Relaxed structures from a DFT study of a vacancy of Ga at the 180° domain wall on (21-30) in wurtzite GaN

They can include metastable forms and reference structures, such as a clean host or a free molecule. Learned potentials proposed many of the starting structures, and made any amorphous part.

The defect with the wall at one place (Ga107N108, charge -3), relaxed in r2SCAN+rVV10:
215
Lattice="10.3488 0 0 0 8.4054 0 -0.0001 2.9988 28.1843" pbc="T T T"
N 2.796 0.244 0.401
N 7.967 0.248 0.401
Ga 4.771 0.261 0.386
Ga 9.942 0.261 0.396
Ga 2.182 2.014 0.735
N 5.379 2.033 0.749
Ga 7.356 2.017 0.734
N 0.207 2.032 0.754
N 2.789 5.659 1.447
Ga 4.769 5.662 1.441
N 7.962 5.66 1.447
Ga 9.942 5.664 1.446
Ga 2.159 7.444 1.741
Ga 7.332 7.446 1.74
N 0.219 7.453 1.774
N 5.393 7.454 1.768
Ga 4.744 2.65 2.442
Ga 9.918 2.651 2.445
N 2.801 2.653 2.462
N 7.975 2.654 2.462
N 0.214 4.445 2.809
N 5.388 4.444 2.807
Ga 2.158 4.45 2.788
Ga 7.332 4.451 2.788
N 2.795 8.054 3.493
Ga 4.742 8.057 3.491
N 7.968 8.055 3.494
Ga 9.916 8.057 3.494
Ga 2.156 1.447 3.838
Ga 7.331 1.448 3.838
N 0.207 1.451 3.844
N 5.381 1.451 3.843
N 2.794 5.049 4.532
Ga 4.742 5.048 4.534
N 7.968 5.049 4.533
Ga 9.916 5.049 4.535
N 0.207 6.85 4.876
Ga 2.158 6.852 4.874
N 5.381 6.85 4.876
Ga 7.332 6.852 4.874
N 2.794 2.049 5.573
Ga 4.745 2.047 5.577
N 7.968 2.05 5.574
Ga 9.919 2.048 5.577
N 0.207 3.851 5.916
Ga 2.155 3.851 5.916
N 5.381 3.85 5.917
Ga 7.329 3.851 5.918
N 2.795 7.449 6.605
N 7.969 7.45 6.606
Ga 4.744 7.452 6.613
Ga 9.918 7.453 6.61
N 0.207 0.845 6.955
Ga 2.155 0.842 6.959
N 5.382 0.845 6.957
Ga 7.329 0.843 6.96
N 2.802 4.455 7.642
N 7.976 4.456 7.644
Ga 4.746 4.449 7.664
Ga 9.92 4.449 7.662
N 0.214 6.247 7.981
Ga 2.157 6.249 8.006
N 5.388 6.246 7.987
Ga 7.331 6.25 8.008
N 2.807 1.444 8.681
N 7.981 1.446 8.683
Ga 4.747 1.454 8.712
Ga 9.921 1.455 8.709
N 0.204 3.239 8.998
Ga 2.182 3.235 9.007
N 5.377 3.24 9.004
Ga 7.357 3.238 9.012
N 2.795 6.867 9.697
Ga 4.771 6.884 9.716
N 7.965 6.87 9.699
Ga 9.942 6.886 9.706
N 0.209 8.653 10.045
Ga 2.182 8.636 10.064
Ga 7.357 8.64 10.068
N 5.381 8.654 10.052
N 2.25 3.845 10.831
N 7.423 3.848 10.836
Ga 0.273 3.861 10.862
Ga 5.449 3.862 10.868
Ga 2.862 5.615 11.207
N 4.837 5.634 11.18
Ga 8.039 5.618 11.213
N 10.013 5.634 11.158
Ga 0.269 9.267 11.919
N 2.251 9.26 11.881
Ga 5.446 9.264 11.924
N 7.423 9.264 11.885
Ga 2.873 2.642 12.223
N 4.814 2.648 12.202
Ga 8.053 2.645 12.229
N 9.989 2.649 12.192
Ga 5.465 6.248 12.92
Ga 0.288 6.251 12.898
N 2.232 6.256 12.884
N 7.402 6.255 12.894
N 4.813 8.041 13.242
N 9.987 8.036 13.223
Ga 2.87 8.048 13.265
Ga 8.047 8.05 13.269
N 2.222 3.249 13.928
N 7.402 3.253 13.937
Ga 0.268 3.259 13.983
Ga 5.458 3.253 13.976
N 9.992 5.064 14.232
Ga 2.853 5.048 14.315
N 4.803 5.049 14.27
Ga 8.057 5.051 14.33
Ga 0.272 8.637 15.003
N 2.222 8.644 14.967
Ga 5.45 8.648 15.013
N 7.393 8.654 14.97
Ga 2.844 2.045 15.349
N 4.798 2.039 15.312
N 9.985 2.011 15.287
Ga 8.048 2.051 15.363
Ga 5.438 5.646 16.042
N 2.211 5.653 16.004
N 7.367 5.662 16.007
Ga 0.253 5.635 16.078
N 9.971 7.451 16.349
Ga 2.837 7.442 16.393
Ga 8.028 7.444 16.388
N 4.787 7.45 16.362
N 2.208 2.639 17.048
Ga 5.434 2.648 17.079
N 7.364 2.628 17.062
Ga 0.247 2.693 17.096
N 9.894 4.388 17.211
N 4.796 4.437 17.376
Ga 8.06 4.446 17.438
Ga 2.803 4.455 17.453
Ga 0.238 8.014 18.143
N 7.363 8.042 18.089
N 2.201 8.052 18.096
Ga 5.431 8.05 18.119
N 4.776 9.851 18.447
N 9.973 9.859 18.424
Ga 2.821 9.847 18.454
Ga 8.036 9.832 18.451
N 2.359 5.041 19.142
Ga 5.38 5.043 19.145
N 7.336 5.037 19.143
Ga 2.797 6.802 19.478
Ga 8.064 6.816 19.482
N 4.792 6.87 19.496
N 9.907 6.984 19.516
N 2.198 10.433 20.19
Ga 5.432 10.447 20.181
N 7.365 10.425 20.178
Ga 0.23 10.471 20.177
Ga 8.064 3.843 20.501
Ga 2.796 3.859 20.488
N 4.792 3.821 20.554
N 9.902 3.716 20.666
Ga 0.244 7.405 21.172
N 2.208 7.443 21.238
Ga 5.435 7.446 21.209
N 7.366 7.441 21.244
Ga 2.831 9.238 21.55
Ga 8.056 9.233 21.537
N 4.786 9.244 21.585
N 9.987 9.213 21.614
Ga 0.249 4.43 22.203
Ga 5.437 4.438 22.244
N 2.209 4.439 22.282
N 7.368 4.45 22.281
Ga 2.841 6.234 22.581
N 4.791 6.24 22.622
Ga 8.033 6.238 22.583
N 9.974 6.228 22.636
N 2.218 9.849 23.323
Ga 5.448 9.849 23.282
Ga 0.259 9.86 23.285
N 7.395 9.851 23.31
Ga 2.854 3.245 23.622
Ga 8.056 3.249 23.608
N 4.803 3.239 23.669
N 9.99 3.244 23.711
Ga 0.273 6.845 24.315
Ga 5.453 6.845 24.315
N 2.224 6.843 24.358
N 7.399 6.847 24.36
Ga 2.867 8.641 24.662
N 4.816 8.643 24.704
Ga 8.048 8.646 24.657
N 9.991 8.642 24.717
Ga 0.285 3.846 25.386
Ga 5.462 3.843 25.366
N 2.23 3.853 25.401
N 7.401 3.852 25.391
Ga 2.874 5.644 25.714
N 4.816 5.64 25.738
Ga 8.051 5.643 25.712
N 9.991 5.644 25.752
N 2.23 9.247 26.435
Ga 0.289 9.255 26.418
Ga 5.466 9.254 26.412
N 7.404 9.25 26.433
Ga 2.861 11.036 26.715
Ga 8.039 11.04 26.712
N 4.839 11.04 26.752
N 10.016 11.038 26.771
Ga 0.273 6.282 27.429
Ga 5.448 6.28 27.421
N 2.25 6.262 27.453
N 7.423 6.264 27.451
Ga 2.861 8.034 27.77
N 4.837 8.05 27.8
Ga 8.037 8.036 27.768
N 10.012 8.051 27.808

The defect with the wall at one place (Ga107N108, charge -3), relaxed in r2SCAN+rVV10:
215
Lattice="10.3488 0 0 0 8.4054 0 -0.0001 2.9988 28.1843" pbc="T T T"
N 2.767 0.247 0.386
N 7.939 0.244 0.381
Ga 4.74 0.261 0.417
Ga 9.917 0.26 0.411
N 0.177 2.033 0.708
N 5.352 2.033 0.73
Ga 2.151 2.017 0.763
Ga 7.327 2.014 0.757
N 2.767 5.663 1.435
N 7.939 5.66 1.431
Ga 4.743 5.664 1.474
Ga 9.921 5.666 1.468
N 0.201 7.453 1.741
Ga 2.137 7.449 1.778
Ga 7.317 7.447 1.773
N 5.376 7.452 1.752
Ga 9.901 2.65 2.447
N 2.788 2.654 2.443
N 7.958 2.655 2.434
Ga 4.725 2.647 2.47
N 0.203 4.435 2.772
Ga 2.143 4.449 2.818
N 5.376 4.44 2.792
Ga 7.319 4.447 2.814
N 2.787 8.057 3.487
Ga 4.731 8.058 3.525
N 7.967 8.053 3.478
Ga 9.922 8.063 3.532
N 5.386 1.448 3.82
N 0.197 1.463 3.781
Ga 2.133 1.45 3.879
Ga 7.336 1.447 3.864
N 7.967 5.043 4.517
N 2.797 5.053 4.52
Ga 4.739 5.047 4.563
Ga 9.917 5.036 4.553
N 0.204 6.816 4.837
N 5.392 6.844 4.861
Ga 7.345 6.849 4.899
Ga 2.141 6.855 4.913
Ga 4.752 2.045 5.591
Ga 9.936 2.034 5.627
N 2.822 2.061 5.557
N 7.978 2.052 5.553
N 0.219 3.85 5.899
Ga 2.161 3.842 5.938
N 5.402 3.849 5.912
Ga 7.352 3.841 5.943
N 2.825 7.432 6.612
N 7.981 7.443 6.598
Ga 4.755 7.452 6.628
Ga 9.942 7.497 6.646
N 0.296 0.786 6.76
N 5.393 0.835 6.925
Ga 2.13 0.845 6.987
Ga 7.386 0.854 7.003
N 2.825 4.44 7.639
N 7.988 4.451 7.646
Ga 4.758 4.449 7.669
Ga 9.951 4.413 7.693
Ga 2.153 6.23 8.001
N 5.413 6.25 7.996
Ga 7.367 6.246 8.003
N 0.216 6.257 7.974
N 2.853 1.435 8.693
Ga 4.809 1.442 8.695
N 7.828 1.44 8.692
Ga 2.123 3.215 9.032
Ga 7.392 3.201 9.028
N 5.396 3.269 9.046
N 0.28 3.38 9.065
N 2.823 6.824 9.728
Ga 4.756 6.845 9.731
N 7.991 6.832 9.74
Ga 9.958 6.869 9.727
Ga 7.392 8.663 10.038
Ga 2.124 8.647 10.051
N 5.396 8.624 10.104
N 0.287 8.519 10.218
Ga 9.944 3.803 10.722
N 2.822 3.839 10.793
Ga 4.753 3.845 10.759
N 7.981 3.841 10.788
Ga 2.132 5.632 11.087
N 5.402 5.642 11.135
Ga 7.357 5.636 11.1
N 0.201 5.611 11.164
Ga 4.75 9.242 11.793
N 7.978 9.243 11.832
Ga 9.938 9.234 11.753
N 2.82 9.254 11.831
Ga 2.154 2.636 12.133
Ga 7.346 2.633 12.131
N 0.214 2.627 12.186
N 5.396 2.639 12.171
Ga 4.739 6.248 12.832
Ga 9.928 6.259 12.835
N 2.793 6.25 12.86
N 7.97 6.248 12.872
N 5.385 8.043 13.218
Ga 7.333 8.049 13.172
Ga 2.131 8.053 13.157
N 0.198 8.048 13.261
N 2.789 3.246 13.909
Ga 4.734 3.244 13.864
N 7.963 3.242 13.908
Ga 9.914 3.243 13.865
Ga 2.14 5.044 14.207
Ga 7.321 5.04 14.211
N 0.196 5.04 14.266
N 5.372 5.042 14.253
Ga 4.726 8.647 14.916
N 2.787 8.656 14.941
Ga 9.903 8.65 14.935
N 7.958 8.657 14.95
N 0.197 2.043 15.301
Ga 2.136 2.042 15.262
N 5.371 2.039 15.288
Ga 7.313 2.043 15.264
N 2.784 5.649 15.983
N 7.958 5.646 15.985
Ga 4.721 5.653 15.962
Ga 9.899 5.654 15.967
N 0.171 7.437 16.321
Ga 2.149 7.439 16.261
N 5.348 7.439 16.302
Ga 7.327 7.435 16.265
N 2.765 2.663 17.001
Ga 4.739 2.679 16.971
N 7.938 2.661 17.003
Ga 9.915 2.682 16.978
Ga 2.15 4.435 17.318
N 5.351 4.449 17.349
Ga 7.326 4.433 17.319
N 0.176 4.45 17.358
N 7.392 8.048 18.135
Ga 0.246 8.064 18.13
N 2.221 8.051 18.135
Ga 5.417 8.064 18.119
Ga 2.832 9.82 18.468
N 4.809 9.836 18.483
Ga 8.005 9.817 18.469
N 9.981 9.835 18.488
Ga 0.246 5.062 19.18
N 2.226 5.058 19.181
Ga 5.419 5.06 19.175
N 7.399 5.056 19.18
Ga 2.856 6.844 19.474
Ga 8.029 6.843 19.475
N 4.795 6.851 19.502
N 9.969 6.851 19.508
Ga 0.27 10.455 20.179
N 2.213 10.457 20.196
Ga 5.445 10.454 20.176
N 7.387 10.456 20.195
Ga 2.856 3.849 20.522
N 4.8 3.842 20.541
Ga 8.03 3.848 20.522
N 9.974 3.843 20.543
Ga 0.272 7.455 21.228
N 2.22 7.453 21.228
Ga 5.447 7.455 21.225
N 7.394 7.452 21.227
Ga 2.858 9.251 21.572
N 4.807 9.254 21.577
Ga 8.032 9.251 21.572
N 9.981 9.255 21.578
Ga 0.272 4.447 22.269
N 2.22 4.447 22.267
Ga 5.446 4.446 22.268
N 7.394 4.447 22.266
N 4.808 6.249 22.61
Ga 8.031 6.25 22.608
N 9.982 6.248 22.61
Ga 2.857 6.25 22.608
Ga 0.269 9.852 23.311
N 2.221 9.853 23.308
Ga 5.444 9.851 23.311
N 7.395 9.852 23.307
N 9.982 3.249 23.65
Ga 2.859 3.249 23.652
N 4.808 3.249 23.651
Ga 8.034 3.249 23.65
N 2.22 6.848 24.34
N 7.394 6.847 24.339
Ga 0.271 6.851 24.344
Ga 5.445 6.85 24.347
Ga 2.86 8.647 24.695
N 4.807 8.649 24.691
Ga 8.034 8.646 24.693
N 9.982 8.649 24.689
Ga 0.269 3.848 25.396
Ga 5.443 3.847 25.398
N 2.213 3.854 25.378
N 7.387 3.853 25.376
Ga 2.858 5.648 25.742
N 4.801 5.644 25.721
Ga 8.032 5.647 25.74
N 9.975 5.645 25.715
N 2.209 9.25 26.417
N 7.382 9.248 26.416
Ga 0.268 9.258 26.443
Ga 5.443 9.257 26.446
Ga 2.832 11.041 26.746
N 4.813 11.043 26.738
Ga 8.007 11.039 26.741
N 9.986 11.042 26.732
Ga 0.248 6.284 27.44
N 2.225 6.268 27.433
Ga 5.418 6.282 27.45
N 7.394 6.265 27.431
Ga 2.832 8.038 27.802
Ga 8.007 8.035 27.798
N 4.808 8.052 27.786
N 9.98 8.052 27.779

The defect with the wall at one place (Ga107N108, charge -3), relaxed in r2SCAN+rVV10:
215
Lattice="10.3488 0 0 0 8.4054 0 -0.0001 2.9988 28.1843" pbc="T T T"
N 2.783 0.246 0.389
N 7.956 0.246 0.389
Ga 4.758 0.262 0.4
Ga 9.932 0.263 0.4
N 0.194 2.034 0.741
Ga 2.171 2.015 0.748
N 5.368 2.034 0.741
Ga 7.345 2.016 0.749
N 2.777 5.66 1.436
N 7.95 5.66 1.437
Ga 4.757 5.664 1.455
Ga 9.93 5.665 1.453
Ga 2.149 7.446 1.753
Ga 7.323 7.446 1.754
N 0.209 7.455 1.755
N 5.383 7.454 1.758
N 2.792 2.654 2.451
Ga 4.734 2.651 2.457
N 7.966 2.654 2.453
Ga 9.909 2.652 2.455
N 0.206 4.446 2.79
N 5.38 4.444 2.796
Ga 2.149 4.452 2.799
Ga 7.323 4.452 2.802
N 2.787 8.055 3.481
Ga 4.734 8.058 3.506
N 7.96 8.055 3.482
Ga 9.909 8.059 3.504
N 0.2 1.451 3.829
N 5.375 1.451 3.833
Ga 2.148 1.448 3.852
Ga 7.324 1.448 3.855
Ga 4.736 5.05 4.547
N 2.789 5.051 4.519
N 7.961 5.052 4.523
Ga 9.91 5.053 4.538
N 0.201 6.853 4.862
Ga 2.151 6.853 4.886
N 5.376 6.851 4.868
Ga 7.326 6.855 4.889
N 2.791 2.049 5.564
Ga 4.741 2.047 5.592
N 7.965 2.05 5.568
Ga 9.916 2.048 5.591
N 5.38 3.849 5.903
N 0.204 3.851 5.883
Ga 2.15 3.851 5.925
Ga 7.326 3.851 5.932
N 2.792 7.452 6.596
Ga 4.74 7.454 6.628
N 7.966 7.453 6.599
Ga 9.916 7.459 6.626
N 0.201 0.848 6.947
N 5.384 0.844 6.948
Ga 2.145 0.845 6.976
Ga 7.333 0.847 6.985
N 2.807 4.459 7.625
N 7.973 4.456 7.637
Ga 4.745 4.448 7.671
Ga 9.921 4.446 7.654
N 0.212 6.238 7.962
Ga 2.151 6.246 8.014
N 5.388 6.244 7.982
Ga 7.332 6.251 8.023
N 2.81 1.446 8.675
Ga 4.742 1.454 8.723
N 7.981 1.451 8.692
Ga 9.928 1.467 8.752
N 0.225 3.249 8.948
Ga 2.177 3.24 9.012
N 5.374 3.237 8.991
Ga 7.36 3.243 9.037
N 2.795 6.862 9.689
Ga 4.763 6.878 9.726
N 7.966 6.874 9.696
Ga 9.949 6.873 9.717
N 0.23 8.618 10.015
N 5.378 8.645 10.044
Ga 2.175 8.631 10.07
Ga 7.36 8.642 10.094
N 2.246 3.848 10.819
N 7.376 3.868 10.841
Ga 0.262 3.849 10.891
Ga 5.427 3.863 10.871
Ga 2.833 5.611 11.216
N 4.808 5.636 11.191
Ga 8.037 5.61 11.217
N 10.004 5.635 11.17
N 9.883 2.568 11.95
N 7.375 9.247 11.909
Ga 0.258 9.303 11.928
N 2.249 9.253 11.876
Ga 5.423 9.264 11.923
N 4.801 2.639 12.181
Ga 8.068 2.639 12.226
Ga 2.826 2.65 12.247
Ga 0.256 6.216 12.942
N 7.377 6.249 12.892
N 2.211 6.256 12.899
Ga 5.451 6.253 12.917
N 9.985 8.054 13.227
Ga 2.837 8.045 13.253
N 4.783 8.041 13.256
Ga 8.053 8.034 13.251
N 2.366 3.242 13.937
N 7.351 3.238 13.943
Ga 5.398 3.248 13.952
Ga 2.809 4.999 14.28
Ga 8.077 5.015 14.286
N 4.804 5.072 14.297
N 9.919 5.182 14.312
N 2.206 8.631 14.991
Ga 5.443 8.645 14.988
N 7.375 8.623 14.982
Ga 0.241 8.667 14.984
Ga 8.071 2.041 15.302
Ga 2.8 2.06 15.284
N 4.8 2.02 15.353
N 9.909 1.913 15.466
Ga 0.251 5.601 15.971
N 2.214 5.642 16.038
Ga 5.441 5.645 16.011
N 7.372 5.64 16.044
Ga 8.06 7.432 16.34
Ga 2.836 7.437 16.352
N 4.79 7.442 16.387
N 9.992 7.409 16.414
Ga 0.252 2.629 17.003
Ga 5.439 2.637 17.046
N 2.213 2.637 17.082
N 7.371 2.648 17.083
Ga 2.843 4.433 17.382
N 4.793 4.439 17.423
Ga 8.035 4.436 17.384
N 9.976 4.427 17.435
N 2.218 8.047 18.122
Ga 5.45 8.048 18.083
N 7.395 8.049 18.111
Ga 0.261 8.058 18.084
Ga 2.851 9.848 18.428
Ga 8.053 9.852 18.415
N 4.801 9.842 18.47
N 9.988 9.846 18.511
Ga 0.27 5.042 19.117
Ga 5.45 5.042 19.119
N 2.222 5.045 19.159
N 7.396 5.048 19.16
Ga 2.86 6.845 19.469
N 4.811 6.843 19.502
Ga 8.041 6.848 19.465
N 9.987 6.841 19.515
Ga 5.455 10.447 20.165
N 7.401 10.449 20.197
Ga 0.279 10.45 20.183
N 2.23 10.45 20.206
Ga 2.866 3.845 20.511
N 4.815 3.843 20.541
Ga 8.043 3.844 20.509
N 9.99 3.848 20.554
Ga 0.279 7.448 21.21
N 2.231 7.448 21.238
Ga 5.457 7.446 21.205
N 7.404 7.449 21.235
Ga 2.87 9.248 21.557
N 4.819 9.246 21.585
N 9.993 9.245 21.603
Ga 8.046 9.25 21.553
Ga 5.458 4.444 22.247
Ga 0.283 4.447 22.254
N 2.233 4.447 22.276
N 7.407 4.447 22.274
Ga 2.871 6.247 22.598
N 4.821 6.245 22.62
Ga 8.046 6.247 22.595
N 9.995 6.247 22.627
Ga 0.284 9.848 23.305
N 2.236 9.85 23.319
Ga 5.459 9.848 23.296
N 7.409 9.85 23.316
Ga 2.875 3.246 23.635
Ga 8.05 3.246 23.635
N 4.823 3.246 23.658
N 9.997 3.247 23.663
Ga 0.286 6.85 24.337
Ga 5.461 6.848 24.332
N 2.236 6.845 24.352
N 7.41 6.845 24.351
Ga 2.877 8.644 24.68
N 4.824 8.646 24.701
Ga 8.051 8.644 24.679
N 9.998 8.647 24.708
Ga 0.286 3.846 25.384
Ga 5.461 3.845 25.381
N 2.231 3.852 25.385
N 7.405 3.852 25.384
Ga 2.876 5.645 25.729
N 4.819 5.642 25.732
Ga 8.05 5.645 25.729
N 9.993 5.643 25.735
N 2.227 9.248 26.427
N 7.401 9.248 26.426
Ga 0.287 9.257 26.434
Ga 5.461 9.256 26.43
Ga 2.853 11.038 26.728
N 4.834 11.043 26.745
Ga 8.027 11.039 26.728
N 10.008 11.043 26.747
Ga 0.264 6.281 27.438
N 2.242 6.262 27.443
Ga 5.439 6.28 27.437
N 7.416 6.262 27.443
Ga 2.852 8.034 27.784
Ga 8.025 8.034 27.784
N 4.828 8.051 27.793
N 10.001 8.051 27.793

The defect with the wall at one place (Ga107N108, charge -3), relaxed in r2SCAN+rVV10:
215
Lattice="10.3488 0 0 0 8.4054 0 -0.0001 2.9988 28.1843" pbc="T T T"
N 2.779 0.245 0.388
N 7.952 0.245 0.389
Ga 4.755 0.262 0.399
Ga 9.929 0.263 0.399
N 0.19 2.035 0.739
Ga 2.167 2.015 0.746
N 5.364 2.035 0.74
Ga 7.341 2.015 0.746
N 2.772 5.659 1.435
N 7.945 5.659 1.435
Ga 4.752 5.664 1.455
Ga 9.925 5.665 1.453
Ga 2.143 7.445 1.752
Ga 7.318 7.446 1.753
N 0.203 7.455 1.755
N 5.378 7.454 1.758
N 2.786 2.654 2.449
Ga 4.728 2.652 2.454
N 7.959 2.654 2.45
Ga 9.902 2.652 2.453
N 0.199 4.446 2.792
N 5.373 4.445 2.798
Ga 2.143 4.452 2.799
Ga 7.316 4.452 2.8
N 2.779 8.054 3.481
Ga 4.727 8.057 3.506
N 7.953 8.055 3.482
Ga 9.901 8.059 3.503
Ga 2.14 1.447 3.848
N 0.192 1.451 3.826
N 5.367 1.451 3.831
Ga 7.316 1.448 3.851
N 2.78 5.052 4.52
Ga 4.727 5.051 4.548
N 7.953 5.053 4.521
Ga 9.901 5.054 4.54
N 0.192 6.853 4.863
Ga 2.143 6.853 4.887
N 5.367 6.853 4.869
Ga 7.318 6.855 4.89
N 2.781 2.05 5.559
Ga 4.73 2.048 5.587
Ga 9.905 2.049 5.583
N 7.954 2.052 5.562
N 0.194 3.849 5.888
N 5.368 3.849 5.906
Ga 2.141 3.851 5.929
Ga 7.316 3.853 5.933
N 2.782 7.454 6.599
Ga 4.732 7.454 6.633
N 7.956 7.457 6.602
Ga 9.908 7.457 6.629
N 5.373 0.849 6.946
N 0.193 0.851 6.94
Ga 2.138 0.849 6.972
Ga 7.321 0.853 6.98
N 2.788 4.45 7.63
N 7.955 4.453 7.635
Ga 9.904 4.451 7.65
Ga 4.732 4.452 7.669
N 0.196 6.243 7.969
Ga 2.14 6.244 8.01
N 5.374 6.25 7.987
Ga 7.321 6.251 8.017
Ga 4.735 1.45 8.719
N 2.795 1.453 8.67
N 7.968 1.461 8.683
Ga 9.916 1.453 8.734
N 5.376 3.246 9.018
N 0.21 3.252 8.976
Ga 2.141 3.247 9.054
Ga 7.322 3.256 9.076
N 2.799 6.842 9.711
N 7.969 6.861 9.718
Ga 4.731 6.86 9.763
Ga 9.915 6.853 9.757
N 0.215 8.618 10.007
N 5.37 8.643 10.037
Ga 2.169 8.632 10.054
Ga 7.356 8.652 10.078
N 2.783 3.864 10.727
N 7.934 3.892 10.739
Ga 4.753 3.874 10.771
Ga 9.94 3.863 10.76
N 0.198 5.648 11.07
Ga 2.158 5.626 11.111
Ga 7.336 5.64 11.111
N 5.354 5.654 11.092
N 2.257 9.239 11.86
N 7.392 9.245 11.896
Ga 0.271 9.303 11.919
Ga 5.436 9.277 11.914
N 9.983 2.588 12.078
N 4.822 2.628 12.209
Ga 2.782 2.632 12.279
Ga 8.113 2.607 12.282
N 2.244 6.254 12.922
N 7.39 6.254 12.927
Ga 0.246 6.214 12.975
Ga 5.431 6.265 12.964
Ga 2.849 8.038 13.243
Ga 8.063 8.026 13.243
N 9.993 8.05 13.22
N 4.791 8.054 13.252
Ga 5.416 3.246 13.942
N 2.354 3.243 13.953
N 7.363 3.238 13.951
Ga 2.819 4.997 14.274
Ga 8.086 5.016 14.277
N 4.807 5.06 14.304
N 9.926 5.16 14.321
N 2.217 8.632 14.985
N 7.385 8.625 14.977
Ga 0.252 8.667 14.98
Ga 5.453 8.651 14.988
Ga 8.079 2.038 15.314
Ga 2.812 2.057 15.289
N 4.809 2.025 15.354
N 9.915 1.906 15.474
Ga 0.262 5.598 15.975
N 2.223 5.64 16.038
Ga 5.451 5.644 16.017
N 7.38 5.638 16.044
Ga 2.843 7.436 16.347
Ga 8.068 7.431 16.336
N 4.798 7.442 16.383
N 10 7.407 16.41
Ga 0.262 2.627 17.005
Ga 5.446 2.638 17.047
N 2.221 2.637 17.085
N 7.377 2.649 17.087
Ga 2.85 4.434 17.382
N 4.8 4.439 17.425
Ga 8.043 4.437 17.384
N 9.983 4.425 17.436
N 2.224 8.047 18.119
Ga 5.457 8.048 18.081
N 7.402 8.049 18.108
Ga 0.267 8.058 18.081
Ga 2.857 9.847 18.429
Ga 8.06 9.851 18.416
N 4.808 9.841 18.47
N 9.995 9.844 18.513
Ga 0.276 5.041 19.118
Ga 5.456 5.042 19.12
N 2.228 5.045 19.159
N 7.402 5.048 19.16
Ga 2.865 6.845 19.466
N 4.817 6.843 19.501
Ga 8.047 6.849 19.462
N 9.992 6.841 19.513
Ga 0.284 10.449 20.185
N 2.235 10.45 20.207
Ga 5.46 10.446 20.165
N 7.405 10.448 20.197
Ga 2.87 3.844 20.511
N 4.82 3.843 20.541
Ga 8.048 3.843 20.509
N 9.995 3.847 20.554
Ga 0.283 7.448 21.209
N 2.235 7.447 21.236
Ga 5.461 7.446 21.204
N 7.409 7.448 21.233
Ga 2.874 9.247 21.557
N 4.823 9.245 21.584
Ga 8.05 9.249 21.552
N 9.997 9.244 21.603
Ga 5.462 4.443 22.247
Ga 0.286 4.447 22.253
N 2.236 4.447 22.275
N 7.41 4.446 22.274
Ga 2.874 6.247 22.596
N 4.824 6.245 22.618
Ga 8.049 6.247 22.594
N 9.998 6.246 22.626
Ga 0.286 9.848 23.305
N 2.238 9.849 23.319
Ga 5.462 9.847 23.295
N 7.411 9.849 23.316
Ga 2.877 3.245 23.635
Ga 8.052 3.245 23.634
N 4.824 3.245 23.657
N 9.999 3.246 23.663
Ga 0.288 6.849 24.335
Ga 5.463 6.848 24.331
N 7.411 6.845 24.349
N 2.237 6.845 24.351
Ga 2.878 8.643 24.68
N 4.825 8.646 24.7
Ga 8.052 8.643 24.678
N 9.999 8.646 24.708
Ga 0.286 3.846 25.383
Ga 5.461 3.844 25.38
N 2.231 3.851 25.384
N 7.405 3.851 25.383
Ga 2.875 5.644 25.728
N 4.818 5.642 25.73
Ga 8.05 5.644 25.727
N 9.992 5.642 25.733
N 2.226 9.247 26.426
N 7.4 9.247 26.424
Ga 0.286 9.256 26.433
Ga 5.46 9.256 26.43
Ga 2.852 11.038 26.727
N 4.832 11.043 26.745
Ga 8.026 11.038 26.727
N 10.006 11.043 26.747
Ga 0.262 6.282 27.436
N 2.24 6.261 27.441
Ga 5.437 6.281 27.435
N 7.413 6.261 27.441
Ga 2.849 8.033 27.783
Ga 8.022 8.034 27.783
N 4.825 8.051 27.793
N 9.999 8.051 27.794
